Relaxed structures from a DFT study of gaseous AlH2(OSiH3); name: dihydrido(siloxo)aluminium

They can include metastable forms and fragments. An ion may have rearranged or come apart. Learned potentials proposed many of the starting structures.

The neutral form of AlH2(OSiH3) (1 Al, 5 H, 1 O and 1 Si atoms, singlet), relaxed in ωB97X-D3(BJ):
8
pbc="F F F"
Al 0.751 1.268 -1.152
H 1.003 0.85 -2.65
H 1.102 2.69 -0.569
Si -0.578 -0.974 0.885
O 0.066 0.133 -0.115
H -2.06 -0.909 0.824
H -0.144 -0.719 2.283
H -0.14 -2.338 0.494

The cation of AlH2(OSiH3) (1 Al, 5 H, 1 O and 1 Si atoms, charge +1, doublet), relaxed in ωB97X-D3(BJ):
8
pbc="F F F"
Al 0.697 0.575 -1.713
H 1.293 0.446 -3.135
H 0.231 1.865 -0.675
Si -0.489 -0.597 1.213
O 0.135 -0.162 -0.329
H -1.86 -0.067 1.265
H 0.413 0.008 2.206
H -0.42 -2.069 1.167

The anion of AlH2(OSiH3) (1 Al, 5 H, 1 O and 1 Si atoms, charge -1, doublet), relaxed in ωB97X-D3(BJ):
8
pbc="F F F"
Al 0.393 0.928 -1.575
H 1.022 0.26 -2.923
H 1.419 1.992 -0.874
Si -0.557 -0.619 1.045
O 0.044 -0.38 -0.412
H -2.054 -0.685 1.072
H -0.177 0.427 2.047
H -0.09 -1.923 1.62
